Relaxed crystal structures

Ba2SmCu3O6 (P4/mmm), relaxed in r2SCAN:
{"group": "P4/mmm", "cell": {"a": 3.873, "c": 11.913}, "sites": [["Ba", "2g", 0, 0, 0.3079], ["Sm", "1a", 0, 0, 0], ["Cu", "1d", 0.5, 0.5, 0.5], ["Cu", "2h", 0.5, 0.5, 0.1407], ["O", "2h", 0.5, 0.5, 0.349], ["O", "4i", 0, 0.5, 0.1255]]}

BaSmMn2O5 (P4/mmm), relaxed in r2SCAN:
{"group": "P4/mmm", "cell": {"a": 3.955, "c": 7.573}, "sites": [["Ba", "1a", 0, 0, 0], ["Sm", "1b", 0, 0, 0.5], ["Mn", "2h", 0.5, 0.5, 0.2649], ["O", "1c", 0.5, 0.5, 0], ["O", "4i", 0, 0.5, 0.3063]]}

Ba2FeOsO6 (P-3m1), relaxed in r2SCAN:
{"group": "P-3m1", "cell": {"a": 5.745, "c": 14.09}, "sites": [["Ba", "2c", 0, 0, 0.2471], ["Ba", "2d", "1/3", "2/3", 0.0899], ["Ba", "2d", "1/3", "2/3", 0.4], ["Fe", "1a", 0, 0, 0], ["Fe", "2d", "1/3", "2/3", 0.6482], ["Os", "1b", 0, 0, 0.5], ["Os", "2d", "1/3", "2/3", 0.841], ["O", "6i", 0.5148, 0.4852, 0.2482], ["O", "6i", 0.8315, 0.1685, 0.0826], ["O", "6i", 0.8382, 0.1618, 0.421]]}

Ba2Fe5O8(BO3) (P3), relaxed in r2SCAN:
{"group": "P3", "cell": {"a": 5.117, "c": 10.944}, "sites": [["Ba", "1b", "1/3", "2/3", 0.31], ["Ba", "1b", "1/3", "2/3", 0.6931], ["Fe", "1b", "1/3", "2/3", 0.0016], ["Fe", "1c", "2/3", "1/3", 0.0016], ["Fe", "1a", 0, 0, 0.1539], ["Fe", "1a", 0, 0, 0.8493], ["Fe", "1a", 0, 0, 0.5015], ["B", "1c", "2/3", "1/3", 0.5014], ["O", "3d", 0.3468, -0.0032, 0.1051], ["O", "3d", 0.6501, -0.0031, 0.8981], ["O", "1a", 0, 0, 0.324], ["O", "1a", 0, 0, 0.6792], ["O", "3d", 0.412, 0.0533, 0.5015]]}

Ba3Fe7O12(BO3) (R3), relaxed in r2SCAN:
{"group": "R3", "cell": {"a": 5.185, "c": 46.329}, "sites": [["Ba", "3a", 0, 0, 0.405], ["Ba", "3a", 0, 0, 0.4956], ["Ba", "3a", 0, 0, 0.5922], ["Fe", "3a", 0, 0, 0.3297], ["Fe", "3a", 0, 0, 0.6695], ["Fe", "3a", 0, 0, 0.0351], ["Fe", "3a", 0, 0, 0.9663], ["Fe", "3a", 0, 0, 0.1164], ["Fe", "3a", 0, 0, 0.1975], ["Fe", "3a", 0, 0, 0.8868], ["B", "3a", 0, 0, 0.7833], ["O", "3a", 0, 0, 0.075], ["O", "3a", 0, 0, 0.1577], ["O", "3a", 0, 0, 0.9266], ["O", "9b", 0.3421, -0.008, 0.0238], ["O", "9b", 0.6542, 0.0088, 0.9756], ["O", "9b", 0.4124, 0.0577, 0.1167], ["O", "9b", 0.3317, -0.0102, 0.2095]]}

Ba5Fe11O20(BO3) (R3), relaxed in r2SCAN:
{"group": "R3", "cell": {"a": 5.24, "c": 73.478}, "sites": [["Ba", "3a", 0, 0, 0.3792], ["Ba", "3a", 0, 0, 0.4412], ["Ba", "3a", 0, 0, 0.5019], ["Ba", "3a", 0, 0, 0.559], ["Ba", "3a", 0, 0, 0.6194], ["Fe", "3a", 0, 0, 0.3307], ["Fe", "3a", 0, 0, 0.668], ["Fe", "3a", 0, 0, 0.0203], ["Fe", "3a", 0, 0, 0.0703], ["Fe", "3a", 0, 0, 0.7496], ["Fe", "3a", 0, 0, 0.7995], ["Fe", "3a", 0, 0, 0.1463], ["Fe", "3a", 0, 0, 0.1971], ["Fe", "3a", 0, 0, 0.2479], ["Fe", "3a", 0, 0, 0.9284], ["Fe", "3a", 0, 0, 0.9784], ["B", "3a", 0, 0, 0.8638], ["O", "3a", 0, 0, 0.0453], ["O", "3a", 0, 0, 0.7745], ["O", "3a", 0, 0, 0.1713], ["O", "3a", 0, 0, 0.2229], ["O", "3a", 0, 0, 0.9534], ["O", "9b", 0.3437, -0.0086, 0.0144], ["O", "9b", 0.6561, 0.0087, 0.9842], ["O", "9b", 0.3326, 0.3433, 0.0767], ["O", "9b", 0.3311, -0.0091, 0.139], ["O", "9b", 0.4133, 0.0608, 0.1971], ["O", "9b", 0.332, -0.0076, 0.2552]]}

Ba2Fe5O8(BO3) (P3), relaxed in HSE06:
{"group": "P3", "cell": {"a": 5.135, "c": 10.933}, "sites": [["Ba", "1b", "1/3", "2/3", 0.31], ["Ba", "1b", "1/3", "2/3", 0.6933], ["Fe", "1b", "1/3", "2/3", 0.0016], ["Fe", "1c", "2/3", "1/3", 0.0016], ["Fe", "1a", 0, 0, 0.1534], ["Fe", "1a", 0, 0, 0.8499], ["Fe", "1a", 0, 0, 0.5016], ["B", "1c", "2/3", "1/3", 0.5015], ["O", "3d", 0.3475, -0.0035, 0.1053], ["O", "3d", 0.649, -0.0035, 0.898], ["O", "1a", 0, 0, 0.3238], ["O", "1a", 0, 0, 0.6795], ["O", "3d", 0.4111, 0.0559, 0.5015]]}

Ba5Fe11O20(BO3) (P3), relaxed in r2SCAN:
{"group": "P3", "cell": {"a": 5.212, "c": 24.858}, "sites": [["Ba", "1b", "1/3", "2/3", 0.1364], ["Ba", "1b", "1/3", "2/3", 0.32], ["Ba", "1b", "1/3", "2/3", 0.5044], ["Ba", "1b", "1/3", "2/3", 0.6762], ["Ba", "1b", "1/3", "2/3", 0.8578], ["Fe", "1b", "1/3", "2/3", -0.0027], ["Fe", "1c", "2/3", "1/3", -0.0027], ["Fe", "1a", 0, 0, 0.0601], ["Fe", "1a", 0, 0, 0.2082], ["Fe", "1c", "2/3", "1/3", 0.2463], ["Fe", "1c", "2/3", "1/3", 0.3943], ["Fe", "1a", 0, 0, 0.4314], ["Fe", "1a", 0, 0, 0.5792], ["Fe", "1c", "2/3", "1/3", 0.7463], ["Fe", "1a", 0, 0, 0.7865], ["Fe", "1a", 0, 0, 0.9345], ["B", "1c", "2/3", "1/3", 0.6124], ["O", "1a", 0, 0, 0.1343], ["O", "1c", "2/3", "1/3", 0.3203], ["O", "1a", 0, 0, 0.5051], ["O", "1c", "2/3", "1/3", 0.6719], ["O", "1a", 0, 0, 0.8604], ["O", "3d", 0.3466, -0.0041, 0.0423], ["O", "3d", 0.6495, -0.004, 0.9525], ["O", "3d", 0.3325, 0.3447, 0.2278], ["O", "3d", 0.3331, -0.013, 0.4128], ["O", "3d", 0.3846, 0.3152, 0.5941], ["O", "3d", 0.3341, -0.0094, 0.767]]}

Ba5Fe11O20(BO3) (P1), relaxed in r2SCAN:
{"group": "P1", "cell": {"a": 5.232, "b": 5.242, "c": 24.742, "alpha": 89.51, "beta": 83.83, "gamma": 120.04}, "sites": [["Ba", "1a", 0.2716, 0.6208, 0.1376], ["Ba", "1a", 0.1641, 0.5967, 0.3299], ["Ba", "1a", 0.0145, 0.5204, 0.5094], ["Ba", "1a", 0.9068, 0.4649, 0.6801], ["Ba", "1a", 0.7795, 0.3926, 0.8611], ["Fe", "1a", 0.3524, 0.672, 0.9939], ["Fe", "1a", 0.6775, 0.3338, 0.0067], ["Fe", "1a", 0.9686, 0.9785, 0.0647], ["Fe", "1a", 0.9286, 0.9401, 0.2129], ["Fe", "1a", 0.5761, 0.2776, 0.253], ["Fe", "1a", 0.4254, 0.2277, 0.4002], ["Fe", "1a", 0.7366, 0.8812, 0.4424], ["Fe", "1a", 0.6303, 0.8308, 0.5945], ["Fe", "1a", 0.5253, 0.7706, 0.7468], ["Fe", "1a", 0.1638, 0.088, 0.7882], ["Fe", "1a", 0.0582, 0.0275, 0.9379], ["B", "1a", 0.2969, 0.1637, 0.5946], ["O", "1a", 0.8791, 0.9322, 0.1397], ["O", "1a", 0.4469, 0.2813, 0.3256], ["O", "1a", 0.6927, 0.8792, 0.5172], ["O", "1a", 0.5734, 0.7941, 0.6719], ["O", "1a", 0.1096, 0.0553, 0.863], ["O", "1a", 0.3265, 0.9807, 0.0464], ["O", "1a", 0.994, 0.3389, 0.0458], ["O", "1a", 0.6347, 0.6456, 0.0443], ["O", "1a", 0.7023, 0.0314, 0.9553], ["O", "1a", 0.0395, 0.6691, 0.9552], ["O", "1a", 0.3991, 0.3653, 0.9551], ["O", "1a", 0.3027, 0.2652, 0.2114], ["O", "1a", 0.6246, 0.9535, 0.2543], ["O", "1a", 0.9461, 0.6104, 0.2341], ["O", "1a", 0.081, 0.8738, 0.4206], ["O", "1a", 0.7566, 0.2183, 0.4151], ["O", "1a", 0.4064, 0.5444, 0.4262], ["O", "1a", 0.0435, 0.891, 0.5947], ["O", "1a", 0.5688, 0.183, 0.5961], ["O", "1a", 0.2795, 0.4181, 0.5931], ["O", "1a", 0.8434, 0.7553, 0.7682], ["O", "1a", 0.5192, 0.1025, 0.7683], ["O", "1a", 0.1707, 0.4306, 0.7692]]}
